Relaxed structures from a DFT study of an interstitial O2 molecule in amorphous In-Ga-Zn oxide (In:Ga:Zn = 2:1:3)

They can include metastable forms and reference structures, such as a clean host or a free molecule. Learned potentials proposed many of the starting structures, and made any amorphous part.

A periodic cell (Ga12In24O92Zn36, charge -2), relaxed in HSE06:
164
Lattice="12.6329 0 0 0 12.6329 0 0 0 12.6329" pbc="T T T"
O 8.249 6.172 0.013
Zn 8.553 9.428 0.143
Ga 8.979 4.521 0.218
In 6.486 12.092 0.182
O 3.416 2.035 0.448
Zn 4.161 5.745 0.435
In 1.801 8.485 0.429
Zn 1.475 1.748 0.523
Zn 11.018 7.128 0.47
Zn 11.45 9.993 0.503
Ga 0.724 5.112 0.564
O 1.625 10.877 0.699
O 8.481 11.303 0.685
Zn 10.737 0.746 0.925
O 12.169 2.009 0.901
O 2.254 6.19 0.879
O 5.476 7.13 0.958
O 5.623 10.344 1.066
O 6.276 1.173 1.348
O 12.504 8.506 1.265
Zn 3.578 10.908 1.337
O 4.772 4.185 1.506
O 11.205 11.602 1.639
O 9.589 3.79 1.792
In 7.433 6.686 1.91
O 7.909 8.695 1.878
In 7.837 2.503 2.044
O 2.953 9.035 2.086
O 10.753 6.329 2.203
Zn 0.539 11.706 2.204
Zn 3.704 2.645 2.262
O 0.428 4.416 2.284
Ga 9.263 11.704 2.325
O 9.345 0.969 2.386
Zn 4.526 8.037 2.441
O 1.509 0.831 2.453
Ga 6.716 9.909 2.515
O 6.993 4.776 2.674
Zn 0.377 2.418 2.834
Zn 2.219 5.65 2.881
Zn 11.889 7.683 2.967
O 7.328 11.534 3.102
O 3.974 11.699 3.105
Zn 5.778 0.168 3.276
In 11.035 4.569 3.272
Ga 5.098 4.823 3.278
O 4.176 6.439 3.403
O 3.196 4.075 3.588
Zn 1.681 9.016 3.601
O 4.651 1.695 3.674
O 1.119 7.101 3.658
O 5.514 9.202 3.745
O 0.736 10.649 3.795
O 9.763 11.049 3.944
In 2.873 0.652 4.137
O 7.562 2.433 4.089
O 11.513 2.357 4.067
O 8.512 6.694 4.136
O 7.065 7.01 4.083
In 9.543 1.808 4.479
O 11.269 8.528 4.506
O 1.616 2.323 4.738
In 7.74 4.718 4.737
In 4.212 10.488 4.839
In 11.575 10.577 4.846
O 9.654 4.04 4.951
O 5.678 4.434 5.013
O 12.028 5.263 5.107
Zn 9.517 8.163 5.126
Zn 3.782 7.056 5.188
In 8.044 11.329 5.193
Ga 0.741 6.425 5.343
O 2.85 8.82 5.256
O 6.045 12.151 5.333
Zn 5.814 2.35 5.357
Ga 2.71 3.732 5.436
Zn 6.456 8.401 5.407
O 8.065 9.334 5.674
O 2.473 5.674 5.754
O 3.176 12.081 5.824
O 9.145 0.353 5.868
In 0.038 1.784 5.907
O 12.294 12.396 5.92
O 4.009 2.612 6.153
O 5.26 7.238 6.42
In 10.624 4.945 6.668
Zn 5.597 5.366 6.744
O 0.579 7.576 6.731
O 5.049 9.931 6.7
O 10.063 7.003 6.802
O 10.889 10.141 6.772
Zn 1.46 11.917 6.814
O 7.023 2.331 6.927
O 7.57 5.42 6.917
Ga 2.047 8.679 6.967
O 11.633 3.065 7.056
In 5.193 11.912 7.249
Zn 11.457 8.373 7.316
O 1.918 3.823 7.372
Zn 8.202 0.852 7.529
Zn 11.047 11.914 7.465
O 1.455 1.064 7.625
O 1.413 10.21 7.587
Zn 8.428 7.092 7.81
Zn 2.731 5.589 7.916
In 3.255 2.176 7.972
O 3.075 7.74 8.199
In 5.111 8.418 8.223
In 7.514 3.764 8.315
O 4.559 4.716 8.26
O 7.037 12.042 8.276
Zn 0.325 3.826 8.419
O 9.574 4.004 8.364
O 9.916 0.528 8.546
Zn 10.57 2.307 8.534
O 4.637 0.634 8.703
O 7.187 8.318 8.686
O 11.902 5.402 8.874
O 12.237 11.939 9.115
O 11.938 8.497 9.275
Zn 0.458 10.128 9.287
Zn 0.731 0.912 9.449
O 5.069 10.155 9.502
O 7.681 2.022 9.559
Ga 6.33 0.717 9.695
O 12.184 2.493 9.709
In 7.299 10.322 9.667
Zn 10.18 5.2 9.82
O 2.116 5.705 9.827
O 9.332 6.939 9.774
O 2.683 2.386 9.918
O 6.957 5.043 9.939
Ga 5.122 5.25 9.912
O 9.357 10.378 9.953
In 0.217 6.73 10.142
O 5.058 7.081 10.12
Zn 3.087 7.518 10.318
Zn 10.26 8.696 10.263
O 2.081 10.876 10.308
In 10.498 12.047 10.355
In 7.444 7.002 10.646
Zn 2.486 4.067 10.816
Ga 3.8 10.446 10.79
O 7.012 12.057 10.875
O 5.418 1.649 11.062
O 1.389 8.103 11.093
In 3.475 0.954 11.197
Zn 8.668 2.216 11.161
O 9.985 3.953 11.377
O 1.318 0.657 11.464
O 4.379 4.559 11.463
O 7.177 8.905 11.457
O 10.211 1.099 11.642
O 11.937 10.985 11.555
In 11.765 2.837 11.676
Ga 1.043 11.489 11.707
O 3.714 8.919 11.849
O 4.187 11.802 12.027
O 1.102 3.658 12.128
O 12.138 5.923 12.057
O 10.232 8.657 12.262
Zn 5.525 8.725 12.434
In 5.473 2.941 12.601
O 7.632 3.167 12.62
